Relaxed structures: Be on ZnTe(001)

The contact is strained to fit the semiconductor's face, in one or more orientations, and the learned potential PET-MAD chose the terminations. DFT then relaxed each cell, with the semiconductor's middle held.

A periodic cell with two interfaces (Be168Te40Zn45), relaxed in r2SCAN:
253
Lattice="4.3237 4.3237 0 -12.9711 8.6474 0 5.5984 -4.401 41.1915" pbc="T T T"
Zn -2.162 2.162 0.764
Zn 2.162 2.162 0.764
Zn -6.486 6.486 0.764
Zn -2.162 6.486 0.764
Zn -6.486 10.809 0.764
Te -6.486 4.324 2.293
Te -2.162 4.324 2.293
Te 2.162 4.324 2.293
Te -10.809 8.647 2.293
Te -6.486 8.647 2.293
Zn 0 0 3.822
Zn -4.324 4.324 3.822
Zn 0 4.324 3.822
Zn -8.647 8.647 3.822
Zn -4.324 8.647 3.822
Te 0 2.162 5.35
Te -8.647 6.486 5.35
Te -4.324 6.486 5.35
Te 0 6.486 5.35
Te -8.647 10.809 5.35
Zn -2.164 2.148 6.873
Zn 2.161 2.154 6.876
Zn -6.485 6.498 6.872
Zn -2.162 6.484 6.871
Zn -6.486 10.817 6.875
Te -6.492 4.331 8.382
Te -2.169 4.316 8.385
Te 2.152 4.312 8.399
Te -10.82 8.647 8.406
Te -6.494 8.659 8.396
Zn -0.015 -0.019 9.928
Zn -4.332 4.324 9.896
Zn -0.016 4.283 9.912
Zn -8.655 8.664 9.922
Zn -4.325 8.685 9.903
Te -4.321 6.504 11.414
Te -0.044 6.472 11.417
Te -0.057 2.136 11.468
Te 4.304 2.157 11.482
Te -8.629 6.507 11.462
Zn -2.187 6.506 13.036
Zn -6.427 6.561 13.045
Zn -2.27 2.103 13.05
Zn 2.099 2.105 13.06
Zn -6.467 10.828 13.054
Be 2.114 0.082 14.975
Be -4.892 3.376 15.024
Be -2.619 3.576 15.024
Be -0.353 3.788 15.043
Be 1.914 3.985 14.985
Be -6.124 5.226 15.046
Be -3.847 5.427 15.013
Be 0.683 5.832 15.046
Be -5.1 7.295 15.044
Be -8.597 8.938 15.045
Be -6.334 9.144 15.001
Be -4.066 9.345 15.029
Be -0.15 -0.122 15.051
Be -1.368 1.724 15.116
Be 0.877 1.924 15.086
Be 3.156 2.146 15.111
Be 5.395 2.346 15.098
Be -1.582 5.629 15.093
Be -9.621 6.888 15.083
Be -7.376 7.087 15.094
Be -2.838 7.499 15.069
Be 1.062 -0.657 16.872
Be 3.313 -0.452 16.875
Be -0.176 1.189 16.893
Be 2.083 1.394 16.894
Be 4.349 1.6 16.888
Be -3.678 2.832 16.862
Be -1.418 3.047 16.884
Be 0.857 3.25 16.871
Be 3.111 3.461 16.883
Be -4.918 4.69 16.866
Be -2.656 4.894 16.868
Be -0.382 5.101 16.883
Be 1.876 5.304 16.882
Be -8.422 6.332 16.874
Be -6.155 6.543 16.889
Be -3.891 6.741 16.859
Be -1.625 6.956 16.884
Be -7.385 8.404 16.868
Be -5.13 8.604 16.867
Be -2.859 8.813 16.864
Be -6.36 10.454 16.894
Be -0.149 -0.127 18.677
Be 2.116 0.08 18.662
Be 4.38 0.284 18.671
Be -1.383 1.728 18.673
Be 0.882 1.935 18.675
Be 3.146 2.14 18.674
Be 5.41 2.345 18.672
Be -4.885 3.373 18.663
Be -2.62 3.579 18.66
Be -0.354 3.785 18.672
Be 1.91 3.991 18.663
Be -6.12 5.226 18.659
Be -3.855 5.432 18.66
Be -1.59 5.638 18.665
Be 0.676 5.845 18.667
Be -9.62 6.875 18.668
Be -7.357 7.079 18.665
Be -5.09 7.285 18.661
Be -2.827 7.49 18.659
Be -6.326 9.138 18.659
Be -4.062 9.342 18.663
Be -7.182 4.483 20.447
Be -3.889 6.746 20.449
Be 1.051 -0.664 20.458
Be 3.318 -0.459 20.459
Be -0.182 1.189 20.464
Be 2.083 1.396 20.461
Be 4.346 1.599 20.459
Be 6.611 1.806 20.457
Be -3.683 2.836 20.454
Be -1.417 3.041 20.46
Be 0.846 3.248 20.46
Be 3.112 3.453 20.462
Be -4.916 4.689 20.455
Be -2.651 4.896 20.451
Be -0.386 5.101 20.461
Be 1.878 5.309 20.459
Be -8.419 6.334 20.451
Be -6.154 6.541 20.452
Be -1.623 6.952 20.454
Be -7.39 8.395 20.451
Be -5.123 8.6 20.454
Be 3.351 -1.777 22.234
Be -0.148 -0.128 22.249
Be 2.115 0.077 22.239
Be 4.381 0.283 22.242
Be -1.38 1.726 22.243
Be 0.881 1.933 22.247
Be 3.146 2.137 22.241
Be 5.409 2.343 22.241
Be -4.881 3.371 22.24
Be -2.617 3.577 22.238
Be -0.352 3.784 22.249
Be 1.91 3.989 22.243
Be -6.115 5.225 22.231
Be -3.85 5.432 22.238
Be -1.585 5.638 22.237
Be 0.678 5.845 22.245
Be -7.355 7.078 22.233
Be -5.088 7.282 22.233
Be -2.823 7.489 22.231
Be -6.325 9.136 22.232
Be -4.058 9.342 22.236
Be 1.052 -0.667 24.033
Be 3.318 -0.462 24.033
Be -0.178 1.188 24.039
Be 2.083 1.392 24.035
Be 4.347 1.597 24.029
Be 6.61 1.803 24.023
Be -3.678 2.834 24.033
Be -1.412 3.041 24.035
Be 0.849 3.245 24.04
Be 3.114 3.451 24.038
Be -7.177 4.483 24.017
Be -4.91 4.69 24.031
Be -2.645 4.896 24.028
Be -0.38 5.102 24.039
Be 1.882 5.306 24.039
Be -8.418 6.332 24.018
Be -6.152 6.539 24.017
Be -3.885 6.746 24.02
Be -1.618 6.953 24.025
Be -7.389 8.393 24.02
Be -5.12 8.599 24.027
Be 3.352 -1.783 25.795
Be -0.148 -0.139 25.835
Be 2.117 0.068 25.83
Be 4.378 0.27 25.824
Be 6.649 0.48 25.809
Be -1.378 1.726 25.818
Be 0.888 1.939 25.841
Be 3.146 2.131 25.809
Be 5.411 2.343 25.821
Be -4.875 3.377 25.82
Be -2.62 3.581 25.825
Be -0.347 3.784 25.836
Be 1.91 3.988 25.839
Be -6.111 5.224 25.805
Be -3.848 5.44 25.822
Be -1.58 5.641 25.814
Be 0.684 5.858 25.84
Be -7.357 7.079 25.801
Be -5.084 7.282 25.798
Be -2.825 7.494 25.804
Be -4.06 9.339 25.813
Be 5.592 -0.268 27.642
Be -0.162 1.171 27.628
Be 4.368 1.574 27.612
Be 6.607 1.778 27.607
Be -1.417 3.053 27.618
Be 3.117 3.436 27.645
Be -7.172 4.488 27.635
Be -0.373 5.111 27.645
Be -8.395 6.326 27.6
Be -6.16 6.542 27.581
Be -3.872 6.766 27.627
Be -1.627 6.972 27.595
Be 1.059 -0.688 27.681
Be 3.327 -0.489 27.664
Be 2.088 1.367 27.663
Be -3.68 2.853 27.688
Be 0.847 3.239 27.711
Be -4.905 4.718 27.662
Be -2.642 4.91 27.667
Be 1.889 5.306 27.693
Be -5.112 8.6 27.663
Zn 3.415 -2.183 29.643
Zn -5.115 6.377 29.645
Zn -0.902 2.071 29.665
Zn 3.349 2.128 29.655
Zn -0.769 6.362 29.66
Te -5.199 8.58 31.237
Te 3.433 -0.041 31.264
Te -5.19 4.219 31.259
Te -0.878 4.225 31.275
Te 3.431 4.256 31.279
Zn 1.28 -0.081 32.808
Zn 5.616 -0.076 32.785
Zn 1.273 4.244 32.818
Zn -3.047 4.251 32.809
Zn -3.047 8.576 32.785
Te 5.601 -2.236 34.311
Te -3.048 2.087 34.325
Te 1.275 2.081 34.327
Te 5.601 2.08 34.318
Te -3.048 6.416 34.317
Zn 3.436 -2.239 35.841
Zn -0.887 2.085 35.841
Zn 3.437 2.085 35.841
Zn -5.211 6.408 35.841
Zn -0.887 6.408 35.841
Te 3.437 -0.077 37.37
Te 7.76 -0.077 37.37
Te -5.211 4.246 37.37
Te -0.887 4.246 37.37
Te 3.437 4.246 37.37
Zn 1.275 -0.077 38.899
Zn 5.598 -0.077 38.899
Zn -3.049 4.246 38.899
Zn 1.275 4.246 38.899
Zn -3.049 8.57 38.899
Te 5.598 -2.239 40.427
Te -3.049 2.085 40.427
Te 1.275 2.085 40.427
Te 5.598 2.085 40.427
Te -3.049 6.408 40.427

A periodic cell with two interfaces (Be153Te32Zn36), relaxed in r2SCAN:
221
Lattice="4.3237 4.3237 0 -8.6474 8.6474 0 -4.9074 3.2119 42.9618" pbc="T T T"
Zn -2.162 2.162 0.764
Zn -6.486 6.486 0.764
Zn -2.162 6.486 0.764
Zn -6.486 10.809 0.764
Te -2.162 4.324 2.293
Te 2.162 4.324 2.293
Te -6.486 8.647 2.293
Te -2.162 8.647 2.293
Zn -4.324 4.324 3.822
Zn 0 4.324 3.822
Zn -8.647 8.647 3.822
Zn -4.324 8.647 3.822
Te 0 2.162 5.35
Te -4.324 6.486 5.35
Te 0 6.486 5.35
Te -4.324 10.809 5.35
Zn -2.164 2.15 6.873
Zn -6.485 6.493 6.874
Zn -2.161 6.49 6.872
Zn -6.487 10.803 6.874
Te -2.165 4.32 8.382
Te 2.158 4.313 8.398
Te -6.49 8.648 8.403
Te -2.164 8.654 8.392
Zn -4.321 4.346 9.901
Zn -0.012 4.282 9.907
Zn -8.655 8.628 9.925
Zn -4.322 8.674 9.917
Te -4.305 6.506 11.444
Te -0.013 6.478 11.404
Te -0.035 2.136 11.463
Te -4.325 10.809 11.483
Zn -2.243 2.082 13.045
Zn -2.123 6.55 13.037
Zn -6.44 6.549 13.058
Zn -6.528 10.756 13.063
Be -2.655 3.437 15.032
Be -0.366 3.694 15.03
Be -3.926 5.208 15.01
Be 0.659 5.713 15.028
Be -0.63 7.51 15.021
Be -8.759 8.524 15.037
Be -6.472 8.779 14.963
Be -4.186 9.028 15.028
Be -1.898 9.29 15.01
Be -6.719 12.588 14.975
Be -1.373 1.651 15.111
Be -1.638 5.463 15.073
Be -5.202 7.004 15.069
Be -2.922 7.258 15.09
Be -7.744 10.548 15.084
Be -5.444 10.816 15.104
Be -3.177 11.066 15.104
Be -1.443 2.973 16.879
Be -5.008 4.497 16.864
Be -2.716 4.75 16.865
Be -0.421 5.008 16.876
Be 1.862 5.256 16.877
Be -6.275 6.274 16.895
Be -3.985 6.527 16.871
Be -1.697 6.784 16.886
Be 0.597 7.038 16.86
Be -7.534 8.064 16.868
Be -5.263 8.314 16.869
Be -2.962 8.571 16.866
Be -8.811 9.839 16.89
Be -6.528 10.089 16.893
Be -4.236 10.345 16.887
Be -7.788 11.876 16.867
Be -5.513 12.131 16.876
Be -2.652 3.418 18.658
Be -0.362 3.671 18.666
Be -3.924 5.196 18.661
Be -1.636 5.453 18.662
Be 0.656 5.707 18.663
Be -5.195 6.979 18.668
Be -2.906 7.233 18.665
Be -0.618 7.486 18.661
Be -8.754 8.503 18.672
Be -6.466 8.76 18.657
Be -4.177 9.011 18.668
Be -1.89 9.267 18.658
Be -10.028 10.287 18.669
Be -7.737 10.541 18.672
Be -5.449 10.796 18.674
Be -3.16 11.05 18.672
Be -6.719 12.575 18.656
Be -1.442 2.961 20.448
Be -5.004 4.486 20.446
Be -2.714 4.743 20.443
Be -0.425 4.997 20.45
Be -3.988 6.521 20.449
Be -1.697 6.776 20.447
Be 0.591 7.03 20.445
Be -7.546 8.049 20.45
Be -5.258 8.301 20.449
Be -2.968 8.558 20.446
Be -7.801 11.864 20.448
Be -6.784 13.9 20.447
Be -6.275 6.267 20.451
Be -8.817 9.829 20.455
Be -6.529 10.084 20.452
Be -4.24 10.336 20.455
Be -5.511 12.117 20.451
Be -2.652 3.419 22.227
Be -3.924 5.199 22.23
Be -1.634 5.455 22.226
Be 0.655 5.709 22.23
Be -7.486 6.725 22.234
Be -5.197 6.98 22.231
Be -2.907 7.234 22.23
Be -0.618 7.488 22.228
Be -8.756 8.506 22.237
Be -6.467 8.76 22.229
Be -4.179 9.014 22.234
Be -1.89 9.268 22.226
Be -10.026 10.288 22.231
Be -7.74 10.541 22.235
Be -5.449 10.796 22.235
Be -9.01 12.322 22.232
Be -6.72 12.575 22.229
Be -5.003 4.487 24.008
Be -2.716 4.743 24.006
Be -0.423 4.996 24.012
Be -6.277 6.268 24.012
Be -3.99 6.519 24.013
Be -1.697 6.778 24.009
Be 0.591 7.029 24.01
Be -7.549 8.047 24.017
Be -5.258 8.301 24.013
Be -2.972 8.557 24.011
Be -8.817 9.828 24.019
Be -6.531 10.083 24.014
Be -4.242 10.334 24.019
Be -10.087 11.61 24.014
Be -7.801 11.862 24.014
Be -5.51 12.118 24.017
Be -6.783 13.899 24.009
Be -2.652 3.416 25.797
Be -3.927 5.198 25.791
Be -1.631 5.454 25.788
Be 0.654 5.707 25.794
Be -7.492 6.719 25.803
Be -5.199 6.978 25.796
Be -2.911 7.228 25.798
Be -0.617 7.487 25.79
Be -8.759 8.506 25.806
Be -6.47 8.756 25.799
Be -4.183 9.014 25.8
Be -1.891 9.266 25.79
Be -10.023 10.288 25.798
Be -7.743 10.537 25.802
Be -5.45 10.794 25.805
Be -9.008 12.321 25.797
Be -6.721 12.572 25.801
Be -3.726 2.721 27.585
Be -5 4.493 27.572
Be -2.716 4.754 27.566
Be -0.418 5.001 27.581
Be -6.28 6.278 27.583
Be -3.988 6.526 27.587
Be -1.698 6.791 27.58
Be -7.555 8.054 27.597
Be -5.253 8.31 27.587
Be -2.979 8.563 27.58
Be -8.816 9.829 27.604
Be -6.53 10.091 27.583
Be -4.244 10.334 27.604
Be -10.087 11.625 27.594
Be -7.798 11.877 27.594
Be -5.507 12.129 27.603
Be -6.779 13.909 27.573
Be -2.662 3.45 29.438
Be -3.948 5.205 29.378
Be -1.627 5.479 29.366
Be -7.499 6.73 29.419
Be -5.203 6.988 29.432
Be -2.92 7.231 29.437
Be -0.625 7.506 29.415
Be -6.472 8.763 29.386
Be -4.187 9.011 29.442
Be -1.89 9.27 29.364
Be -10.028 10.324 29.423
Be -7.753 10.573 29.39
Be -9.014 12.348 29.442
Be -6.728 12.605 29.422
Be -8.012 14.387 29.371
Be -8.757 8.523 29.479
Be -5.458 10.813 29.465
Zn -2.76 5.374 31.41
Zn -7.043 9.707 31.444
Zn -2.853 9.723 31.431
Zn -6.965 13.998 31.426
Te -7.072 7.547 33.046
Te -2.755 7.544 33.028
Te -11.383 11.852 33.025
Te -7.056 11.858 33.048
Zn -4.904 7.529 34.576
Zn -0.583 7.535 34.556
Zn -9.233 11.869 34.572
Zn -4.901 11.864 34.588
Te -4.906 5.367 36.089
Te -9.231 9.706 36.094
Te -4.906 9.694 36.093
Te -9.231 14.028 36.088
Zn -2.746 5.374 37.611
Zn -7.069 9.698 37.611
Zn -2.746 9.698 37.611
Zn -7.069 14.021 37.611
Te -7.069 7.536 39.14
Te -2.746 7.536 39.14
Te -11.393 11.859 39.14
Te -7.069 11.859 39.14
Zn -4.907 7.536 40.669
Zn -0.584 7.536 40.669
Zn -9.231 11.859 40.669
Zn -4.907 11.859 40.669
Te -4.907 5.374 42.197
Te -9.231 9.698 42.197
Te -4.907 9.698 42.197
Te -9.231 14.021 42.197
